Relaxed structures: P63/m Nb3Se4(10-10) on Fm-3m Cu(100)

3 cells of Nb3Se4(10-10) on 16 of Cu(100), with [0001] along [011]; the film is strained by +0.3% and −3.0% in the plane and +1.3% along its normal. The learned potential PET-MAD placed the film on the substrate, for up to three pairs of terminations. DFT then relaxed up to 6 Å on each side of the interface, with the rest of the substrate held and the rest of the film rigid, and the same atoms of each slab alone.

The interface (112 Cu, 36 Nb and 48 Se atoms), relaxed in r2SCAN+rVV10:
196
Lattice="10.0957 0 0 0 10.0957 0 0 0 43.2" pbc="T T F"
Cu 0 2.523 7.358
Cu 2.524 2.523 7.358
Cu 5.048 2.523 7.358
Cu 7.572 2.523 7.358
Cu 0 5.047 7.358
Cu 2.524 5.047 7.358
Cu 5.048 5.047 7.358
Cu 7.572 5.047 7.358
Cu 0 7.571 7.358
Cu 2.524 7.571 7.358
Cu 5.048 7.571 7.358
Cu 7.572 7.571 7.358
Cu 0 10.095 7.358
Cu 2.524 10.095 7.358
Cu 5.048 10.095 7.358
Cu 7.572 10.095 7.358
Cu 1.261 1.261 9.076
Cu 3.785 1.261 9.076
Cu 6.309 1.261 9.076
Cu 8.833 1.261 9.076
Cu 1.261 3.784 9.076
Cu 3.785 3.784 9.076
Cu 6.309 3.784 9.076
Cu 8.833 3.784 9.076
Cu 1.261 6.308 9.076
Cu 3.785 6.308 9.076
Cu 6.309 6.308 9.076
Cu 8.833 6.308 9.076
Cu 1.261 8.832 9.076
Cu 3.785 8.832 9.076
Cu 6.309 8.832 9.076
Cu 8.833 8.832 9.076
Cu 0.001 0.001 10.854
Cu 2.525 0.001 10.854
Cu 5.048 0.001 10.854
Cu 7.572 0.001 10.854
Cu 0.001 2.525 10.854
Cu 2.525 2.525 10.854
Cu 5.048 2.525 10.854
Cu 7.572 2.525 10.854
Cu 0.001 5.049 10.854
Cu 2.525 5.049 10.854
Cu 5.048 5.049 10.854
Cu 7.572 5.049 10.854
Cu 0.001 7.573 10.854
Cu 2.525 7.573 10.854
Cu 5.048 7.573 10.854
Cu 7.572 7.573 10.854
Cu 1.262 1.262 12.607
Cu 3.786 1.262 12.607
Cu 6.31 1.262 12.607
Cu 8.834 1.262 12.607
Cu 1.262 3.786 12.607
Cu 3.786 3.786 12.607
Cu 6.31 3.786 12.607
Cu 8.834 3.786 12.607
Cu 1.262 6.31 12.607
Cu 3.786 6.31 12.607
Cu 6.31 6.31 12.607
Cu 8.834 6.31 12.607
Cu 1.262 8.834 12.607
Cu 3.786 8.834 12.607
Cu 6.31 8.834 12.607
Cu 8.834 8.834 12.607
Cu 2.513 -0.001 14.375
Cu 5.06 -0.001 14.375
Cu 7.581 2.535 14.384
Cu 10.087 2.536 14.383
Cu 2.513 2.564 14.362
Cu 5.06 2.564 14.362
Cu 2.517 5.036 14.377
Cu 5.055 5.036 14.377
Cu 7.578 5.045 14.383
Cu 10.089 5.045 14.383
Cu 2.508 7.546 14.364
Cu 5.064 7.546 14.364
Cu 7.586 7.571 14.382
Cu 10.082 7.57 14.381
Cu 7.583 10.093 14.389
Cu 10.085 10.094 14.388
Cu 3.787 1.348 16.044
Cu 1.247 1.301 16.113
Cu 6.326 1.298 16.116
Cu 3.787 6.256 16.142
Cu 1.238 8.801 16.139
Cu 3.788 8.774 16.069
Cu 6.335 8.802 16.142
Cu 8.834 1.251 16.195
Cu 1.262 3.808 16.212
Cu 3.786 3.819 16.234
Cu 6.308 3.806 16.21
Cu 8.834 3.788 16.192
Cu 1.24 6.288 16.173
Cu 6.332 6.289 16.174
Cu 8.833 6.328 16.196
Cu 8.834 8.836 16.222
Cu 2.595 0.046 17.69
Cu 4.976 0.046 17.696
Cu 2.554 7.569 17.843
Cu 5.018 7.57 17.846
Cu 0.115 0.036 17.929
Cu 7.463 0.035 17.933
Cu 2.519 2.492 17.912
Cu 5.054 2.493 17.912
Cu 7.575 2.515 17.93
Cu 10.093 2.515 17.93
Cu 2.5 5.03 18.012
Cu 5.071 5.029 18.011
Cu 7.591 5.013 17.957
Cu 10.073 5.015 17.961
Cu 0.039 7.612 18.005
Cu 7.536 7.611 18.008
Nb 2.04 9.151 19.922
Nb 5.561 9.151 19.922
Nb 8.845 9.165 19.936
Se 8.85 6.475 20.036
Se 2.146 6.508 20.12
Se 5.452 6.507 20.119
Se 3.8 0.298 21.31
Se 0.417 0.31 21.39
Se 7.181 0.31 21.392
Nb 0.429 7.74 21.629
Nb 7.171 7.738 21.629
Nb 3.8 7.764 21.64
Se 0.435 5.421 23.203
Se 3.8 5.427 23.205
Se 7.167 5.421 23.203
Se 2.11 8.422 23.675
Se 5.49 8.421 23.675
Se 8.848 8.413 23.686
Se 2.119 2.286 23.77
Se 5.481 2.286 23.77
Se 8.848 2.292 23.776
Nb 0.431 0.386 24.14
Nb 3.8 0.383 24.121
Nb 7.169 0.386 24.14
Nb 2.119 4.774 25.035
Nb 5.482 4.774 25.035
Nb 8.848 4.774 25.038
Nb 0.435 7.034 25.282
Nb 3.8 7.034 25.282
Nb 7.165 7.034 25.282
Nb 2.117 1.327 26.212
Nb 5.482 1.327 26.212
Nb 8.848 1.327 26.212
Se 0.436 3.389 26.632
Se 3.801 3.389 26.632
Se 7.166 3.389 26.632
Se 0.435 9.521 26.562
Se 3.8 9.521 26.562
Se 7.165 9.521 26.562
Se 2.118 6.386 27.121
Se 5.483 6.386 27.121
Se 8.849 6.386 27.121
Nb 2.117 4.042 28.639
Nb 5.483 4.042 28.639
Nb 8.848 4.042 28.639
Se 2.117 1.471 29.038
Se 5.482 1.471 29.038
Se 8.847 1.471 29.038
Se 0.434 5.312 30.117
Se 3.8 5.312 30.117
Se 7.165 5.312 30.117
Nb 0.435 2.741 30.518
Nb 3.8 2.741 30.518
Nb 7.165 2.741 30.518
Se 0.438 0.463 32.132
Se 3.803 0.463 32.132
Se 7.168 0.463 32.132
Se 2.12 7.486 32.433
Se 5.485 7.486 32.433
Se 8.851 7.486 32.433
Se 2.12 3.486 32.508
Se 5.486 3.486 32.508
Se 8.851 3.486 32.508
Nb 0.436 5.552 32.84
Nb 3.802 5.552 32.84
Nb 7.167 5.552 32.84
Nb 2.119 9.912 33.975
Nb 5.484 9.912 33.975
Nb 8.85 9.912 33.975
Nb 0.438 2.151 34.103
Nb 3.803 2.151 34.103
Nb 7.168 2.151 34.103
Nb 2.118 6.622 34.821
Nb 5.483 6.622 34.821
Nb 8.848 6.622 34.821
Se 0.436 4.755 35.373
Se 3.802 4.755 35.373
Se 7.167 4.755 35.373
Se 0.44 8.517 35.606
Se 3.805 8.517 35.606
Se 7.17 8.517 35.606
Se 2.12 1.52 35.922
Se 5.485 1.52 35.922
Se 8.85 1.52 35.922

The strained slab of P63/m Nb3Se4(10-10) alone (36 Nb and 48 Se atoms), relaxed in r2SCAN+rVV10:
84
Lattice="10.0957 0 0 0 10.0957 0 0 0 30.24" pbc="T T F"
Nb 2.117 8.994 7.117
Nb 5.482 8.995 7.118
Nb 8.847 8.995 7.118
Se 2.119 6.5 7.244
Se 5.484 6.501 7.244
Se 8.85 6.501 7.244
Se 0.435 0.287 8.443
Se 3.799 0.287 8.443
Se 7.164 0.287 8.443
Nb 0.436 7.734 8.794
Nb 3.801 7.734 8.794
Nb 7.167 7.734 8.794
Se 0.436 5.415 10.384
Se 3.801 5.415 10.384
Se 7.165 5.415 10.384
Se 2.118 2.282 10.937
Se 5.483 2.282 10.937
Se 8.848 2.282 10.937
Se 2.118 8.425 10.864
Se 5.483 8.425 10.864
Se 8.848 8.425 10.864
Nb 0.435 0.386 11.311
Nb 3.8 0.386 11.311
Nb 7.166 0.386 11.311
Nb 2.118 4.772 12.214
Nb 5.483 4.772 12.214
Nb 8.848 4.772 12.213
Nb 0.435 7.031 12.457
Nb 3.8 7.031 12.457
Nb 7.165 7.031 12.457
Nb 2.117 1.324 13.386
Nb 5.483 1.324 13.386
Nb 8.848 1.324 13.386
Se 0.435 9.518 13.736
Se 3.8 9.518 13.736
Se 7.166 9.518 13.736
Se 0.436 3.387 13.806
Se 3.801 3.387 13.806
Se 7.166 3.387 13.806
Se 2.118 6.383 14.296
Se 5.483 6.383 14.296
Se 8.849 6.383 14.296
Nb 2.117 4.039 15.813
Nb 5.483 4.039 15.813
Nb 8.848 4.039 15.813
Se 2.117 1.469 16.212
Se 5.482 1.469 16.212
Se 8.848 1.469 16.212
Se 0.434 5.31 17.292
Se 3.8 5.31 17.292
Se 7.165 5.31 17.292
Nb 0.435 2.738 17.693
Nb 3.8 2.738 17.693
Nb 7.165 2.738 17.693
Se 0.438 0.46 19.306
Se 3.803 0.46 19.306
Se 7.168 0.46 19.306
Se 2.12 7.483 19.607
Se 5.485 7.483 19.607
Se 8.851 7.483 19.607
Se 2.12 3.483 19.682
Se 5.486 3.483 19.682
Se 8.851 3.483 19.682
Nb 0.437 5.549 20.015
Nb 3.802 5.549 20.015
Nb 7.167 5.549 20.015
Nb 2.119 9.909 21.149
Nb 5.484 9.909 21.149
Nb 8.85 9.909 21.149
Nb 0.438 2.148 21.277
Nb 3.803 2.148 21.277
Nb 7.168 2.148 21.277
Nb 2.118 6.619 21.996
Nb 5.483 6.619 21.996
Nb 8.848 6.619 21.996
Se 0.437 4.753 22.547
Se 3.802 4.753 22.547
Se 7.167 4.753 22.547
Se 0.44 8.514 22.78
Se 3.805 8.514 22.78
Se 7.17 8.514 22.78
Se 2.12 1.517 23.096
Se 5.485 1.517 23.096
Se 8.85 1.517 23.096

The interface (112 Cu, 36 Nb and 48 Se atoms), relaxed in r2SCAN+rVV10:
196
Lattice="10.0957 0 0 0 10.0957 0 0 0 43.2" pbc="T T F"
Cu 0 2.523 7.444
Cu 2.524 2.523 7.444
Cu 5.048 2.523 7.444
Cu 7.572 2.523 7.444
Cu 0 5.047 7.444
Cu 2.524 5.047 7.444
Cu 5.048 5.047 7.444
Cu 7.572 5.047 7.444
Cu 0 7.571 7.444
Cu 2.524 7.571 7.444
Cu 5.048 7.571 7.444
Cu 7.572 7.571 7.444
Cu 0 10.095 7.444
Cu 2.524 10.095 7.444
Cu 5.048 10.095 7.444
Cu 7.572 10.095 7.444
Cu 1.261 1.261 9.162
Cu 3.785 1.261 9.162
Cu 6.309 1.261 9.162
Cu 8.833 1.261 9.162
Cu 1.261 3.784 9.162
Cu 3.785 3.784 9.162
Cu 6.309 3.784 9.162
Cu 8.833 3.784 9.162
Cu 1.261 6.308 9.162
Cu 3.785 6.308 9.162
Cu 6.309 6.308 9.162
Cu 8.833 6.308 9.162
Cu 1.261 8.832 9.162
Cu 3.785 8.832 9.162
Cu 6.309 8.832 9.162
Cu 8.833 8.832 9.162
Cu 0.001 0.001 10.94
Cu 2.525 0.001 10.94
Cu 5.048 0.001 10.94
Cu 7.572 0.001 10.94
Cu 0.001 2.525 10.94
Cu 2.525 2.525 10.94
Cu 5.048 2.525 10.94
Cu 7.572 2.525 10.94
Cu 0.001 5.049 10.94
Cu 2.525 5.049 10.94
Cu 5.048 5.049 10.94
Cu 7.572 5.049 10.94
Cu 0.001 7.573 10.94
Cu 2.525 7.573 10.94
Cu 5.048 7.573 10.94
Cu 7.572 7.573 10.94
Cu 1.262 1.262 12.694
Cu 3.786 1.262 12.694
Cu 6.31 1.262 12.694
Cu 8.834 1.262 12.694
Cu 1.262 3.786 12.694
Cu 3.786 3.786 12.694
Cu 6.31 3.786 12.694
Cu 8.834 3.786 12.694
Cu 1.262 6.31 12.694
Cu 3.786 6.31 12.694
Cu 6.31 6.31 12.694
Cu 8.834 6.31 12.694
Cu 1.262 8.834 12.694
Cu 3.786 8.834 12.694
Cu 6.31 8.834 12.694
Cu 8.834 8.834 12.694
Cu 0.009 0.005 14.443
Cu 2.532 0.015 14.447
Cu 5.039 0.015 14.447
Cu 7.564 0.005 14.443
Cu 2.52 2.543 14.476
Cu 5.054 2.543 14.476
Cu 7.575 2.53 14.462
Cu 10.094 2.53 14.463
Cu 0.008 5.036 14.461
Cu 2.53 5.033 14.472
Cu 5.043 5.033 14.472
Cu 7.565 5.036 14.46
Cu 0.013 7.557 14.458
Cu 2.535 7.562 14.462
Cu 5.037 7.562 14.462
Cu 7.56 7.557 14.458
Cu 1.259 1.278 16.239
Cu 3.787 1.301 16.242
Cu 6.315 1.278 16.24
Cu 8.835 1.261 16.234
Cu 8.835 6.263 16.228
Cu 8.835 8.838 16.173
Cu 1.291 8.85 16.206
Cu 3.785 8.862 16.23
Cu 6.281 8.851 16.204
Cu 1.259 3.782 16.299
Cu 3.788 3.789 16.32
Cu 6.318 3.782 16.298
Cu 8.836 3.779 16.259
Cu 1.282 6.271 16.253
Cu 3.786 6.28 16.273
Cu 6.292 6.27 16.251
Cu 7.572 7.542 17.861
Cu 10.094 7.543 17.864
Cu 2.519 0.06 17.982
Cu 5.054 0.058 17.983
Cu 0.009 2.53 18.042
Cu 7.57 2.53 18.042
Cu 2.518 7.561 17.965
Cu 5.054 7.561 17.959
Cu 7.576 10.075 17.956
Cu 10.092 10.077 17.957
Cu 2.526 2.562 18.089
Cu 5.052 2.562 18.089
Cu 0.003 5.018 18.08
Cu 2.525 5.026 18.105
Cu 5.053 5.027 18.104
Cu 7.575 5.018 18.08
Se 3.803 8.612 19.892
Se 0.418 8.563 19.977
Se 7.187 8.561 19.979
Se 8.851 1.582 20.113
Se 2.134 1.503 20.249
Se 5.47 1.505 20.247
Se 8.85 5.422 20.342
Se 2.132 5.482 20.471
Se 5.473 5.481 20.469
Nb 0.494 3.534 20.8
Nb 3.801 3.525 20.835
Nb 7.111 3.534 20.8
Nb 2.137 7.962 21.76
Nb 5.467 7.962 21.761
Nb 8.851 7.965 21.79
Nb 0.439 0.181 21.926
Nb 3.802 0.181 21.934
Nb 7.167 0.181 21.926
Nb 2.137 4.487 22.919
Nb 5.468 4.487 22.918
Nb 8.851 4.494 22.858
Se 0.432 2.59 23.219
Se 7.173 2.59 23.219
Se 3.803 2.571 23.257
Se 0.443 6.557 23.311
Se 3.802 6.565 23.325
Se 7.162 6.556 23.31
Se 2.114 9.609 23.763
Se 5.492 9.609 23.763
Se 8.85 9.626 23.768
Nb 2.12 7.249 25.3
Nb 5.485 7.249 25.3
Nb 8.851 7.249 25.3
Se 2.12 4.679 25.699
Se 5.485 4.679 25.699
Se 8.85 4.679 25.699
Se 0.437 8.52 26.779
Se 3.802 8.52 26.779
Se 7.168 8.52 26.779
Nb 0.438 5.949 27.18
Nb 3.803 5.949 27.18
Nb 7.168 5.949 27.18
Se 0.441 3.6 28.704
Se 3.806 3.6 28.704
Se 7.171 3.6 28.704
Se 2.122 6.602 29.186
Se 5.487 6.602 29.186
Se 8.852 6.602 29.186
Se 2.12 0.469 29.258
Se 5.486 0.469 29.258
Se 8.851 0.469 29.258
Nb 0.438 8.663 29.609
Nb 3.804 8.663 29.609
Nb 7.169 8.663 29.609
Nb 2.123 2.958 30.541
Nb 5.488 2.958 30.541
Nb 8.853 2.958 30.541
Nb 0.439 5.214 30.768
Nb 3.804 5.214 30.768
Nb 7.169 5.214 30.768
Nb 2.12 9.594 31.687
Nb 5.485 9.594 31.687
Nb 8.85 9.594 31.687
Se 0.438 7.688 32.038
Se 3.803 7.688 32.038
Se 7.168 7.688 32.038
Se 0.441 1.558 32.115
Se 3.806 1.558 32.115
Se 7.172 1.558 32.115
Se 2.119 4.568 32.606
Se 5.484 4.568 32.606
Se 8.849 4.568 32.606
Nb 2.125 2.24 34.13
Nb 5.49 2.24 34.13
Nb 8.855 2.24 34.13
Se 2.124 9.693 34.506
Se 5.49 9.693 34.506
Se 8.855 9.693 34.506
Se 0.441 3.477 35.697
Se 3.806 3.477 35.697
Se 7.171 3.477 35.697
Nb 0.442 0.997 35.844
Nb 3.807 0.997 35.844
Nb 7.173 0.997 35.844

The strained slab of P63/m Nb3Se4(10-10) alone (36 Nb and 48 Se atoms), relaxed in r2SCAN+rVV10:
84
Lattice="10.0957 0 0 0 10.0957 0 0 0 30.24" pbc="T T F"
Se 0.441 8.531 7.118
Se 3.806 8.531 7.118
Se 7.171 8.531 7.118
Se 2.123 1.473 7.427
Se 5.488 1.473 7.427
Se 8.854 1.473 7.427
Se 2.123 5.238 7.678
Se 5.489 5.238 7.678
Se 8.854 5.238 7.678
Nb 0.441 3.361 8.216
Nb 3.806 3.361 8.216
Nb 7.171 3.361 8.216
Nb 2.123 7.8 8.935
Nb 5.489 7.8 8.935
Nb 8.854 7.8 8.935
Nb 0.44 0.124 9.055
Nb 3.805 0.124 9.055
Nb 7.171 0.124 9.055
Nb 2.123 4.401 10.206
Nb 5.488 4.401 10.206
Nb 8.854 4.401 10.206
Se 0.441 2.479 10.636
Se 3.806 2.479 10.636
Se 7.171 2.479 10.636
Se 0.441 6.479 10.551
Se 3.806 6.479 10.551
Se 7.171 6.479 10.551
Se 2.123 9.481 10.898
Se 5.488 9.481 10.898
Se 8.853 9.481 10.898
Nb 2.123 7.236 12.55
Nb 5.488 7.236 12.55
Nb 8.854 7.236 12.55
Se 2.123 4.666 12.949
Se 5.488 4.666 12.949
Se 8.853 4.666 12.949
Se 0.44 8.507 14.029
Se 3.805 8.507 14.029
Se 7.171 8.507 14.029
Nb 0.441 5.936 14.43
Nb 3.806 5.936 14.43
Nb 7.171 5.936 14.43
Se 0.444 3.586 15.954
Se 3.809 3.586 15.954
Se 7.175 3.586 15.954
Se 2.125 6.589 16.437
Se 5.49 6.589 16.437
Se 8.856 6.589 16.437
Se 2.123 0.455 16.508
Se 5.489 0.455 16.508
Se 8.854 0.455 16.508
Nb 0.441 8.649 16.859
Nb 3.807 8.649 16.859
Nb 7.172 8.649 16.859
Nb 2.126 2.945 17.791
Nb 5.491 2.945 17.791
Nb 8.856 2.945 17.791
Nb 0.442 5.2 18.018
Nb 3.807 5.2 18.018
Nb 7.172 5.2 18.018
Nb 2.123 9.581 18.937
Nb 5.488 9.581 18.937
Nb 8.854 9.581 18.937
Se 0.441 7.675 19.288
Se 3.806 7.675 19.288
Se 7.171 7.675 19.288
Se 0.444 1.545 19.366
Se 3.809 1.545 19.366
Se 7.175 1.545 19.366
Se 2.122 4.555 19.856
Se 5.487 4.555 19.856
Se 8.852 4.555 19.856
Nb 2.128 2.227 21.38
Nb 5.493 2.227 21.38
Nb 8.858 2.227 21.38
Se 2.127 9.68 21.756
Se 5.493 9.68 21.756
Se 8.858 9.68 21.756
Se 0.444 3.463 22.947
Se 3.809 3.463 22.947
Se 7.175 3.463 22.947
Nb 0.445 0.984 23.094
Nb 3.81 0.984 23.094
Nb 7.176 0.984 23.094
